Relaxed structures from a DFT study of these cases:
- bulk polar (Pca21) Hf0.5Zr0.5O2; ordered alloy, stress-free
- bulk cubic perovskite LaNiO3; stress-free
- a shorted capacitor of polar (Pca21) Hf0.5Zr0.5O2 (001) between NiO2-ended LaNiO3(001) electrodes; 8 cation planes thick, ordered alloy, cubic perovskite LaNiO3 strained to fit the film, abrupt single-domain model

They can include metastable forms, forms that only their symmetry keeps from distorting, and reference structures, such as a clean host or a free molecule. Many lattices were held, and may come from another functional. Learned potentials proposed many of the starting structures, and made any amorphous part.

A periodic stack of film and electrode (8 Hf, 6 La, 8 Ni, 54 O and 8 Zr atoms), relaxed in r2SCAN+rVV10 with its third lattice vector free:
84
Lattice="0.0015 5.0351 0 -5.2453 0 0 -1.0892 -2.4992 34.3921" pbc="T T T"
O -1.757 1.077 0.74
O -4.394 1.429 0.759
O -1.195 3.629 1.147
O -3.836 3.922 1.141
Zr -2.492 -0.041 2.432
Hf -5.106 2.589 2.431
O -0.741 0.953 3.223
O -3.368 1.616 3.202
O -1.447 3.612 3.682
O -4.091 3.974 3.682
Hf -0.199 -0.081 4.978
Zr -2.816 2.611 4.986
O -1.949 0.906 5.694
O -4.579 1.604 5.717
O -1.237 3.587 6.239
O -3.881 3.981 6.237
Zr -2.485 -0.066 7.516
Hf -5.104 2.621 7.51
O -0.718 0.929 8.233
O -3.345 1.647 8.206
O -1.415 3.595 8.778
O -4.06 3.992 8.779
Hf -5.445 -0.08 10.04
Zr -2.819 2.612 10.045
O -1.966 0.887 10.721
O -4.593 1.626 10.744
O -1.244 3.583 11.316
O -3.888 3.989 11.315
Zr -2.473 -0.071 12.574
Hf -5.093 2.624 12.567
O -0.68 0.891 13.234
O -3.308 1.68 13.211
O -1.39 3.573 13.854
O -4.037 4.006 13.855
Hf -5.46 -0.075 15.082
Zr -2.833 2.607 15.089
O -2.06 0.776 15.609
O -4.683 1.737 15.632
O -3.95 -0.993 16.391
O -1.296 3.538 16.395
Zr -2.468 -0.082 17.552
Hf -5.08 2.621 17.556
O -5.709 0.634 17.696
O -3.084 1.932 17.687
O -3.959 -0.996 19.011
O -1.317 3.514 19.014
Ni -5.534 0.066 19.456
Ni -2.903 2.471 19.455
O -1.947 0.899 19.72
O -4.561 1.628 19.716
O -5.541 -0.18 21.363
O -2.911 2.716 21.362
La -3.051 0.031 21.615
La -5.67 2.504 21.602
O -4.168 1.055 23.463
O -1.547 1.483 23.461
O -4.623 -1.491 23.639
Ni -5.692 0.011 23.631
Ni -3.07 2.528 23.632
O -2 -1.007 23.662
La -3.094 -0.006 25.618
O -5.743 0.106 25.628
O -3.13 2.436 25.627
La -5.719 2.549 25.612
O -1.641 -1.467 27.41
O -4.262 -1.025 27.421
Ni -5.791 0.003 27.602
Ni -3.169 2.538 27.602
O -2.093 1.035 27.727
O -4.715 1.506 27.738
La -3.308 0.062 29.635
La -5.928 2.486 29.633
O -5.799 -0.239 29.716
O -3.169 2.786 29.717
O -1.953 1.126 31.197
O -4.576 1.425 31.195
Ni -5.743 0.065 31.733
Ni -3.116 2.488 31.732
O -1.499 -1.585 32.224
O -4.124 -0.902 32.195
O -5.727 0.756 33.357
O -3.095 1.808 33.358
Zr -3.905 0.09 34.274
Hf -1.288 2.453 34.281
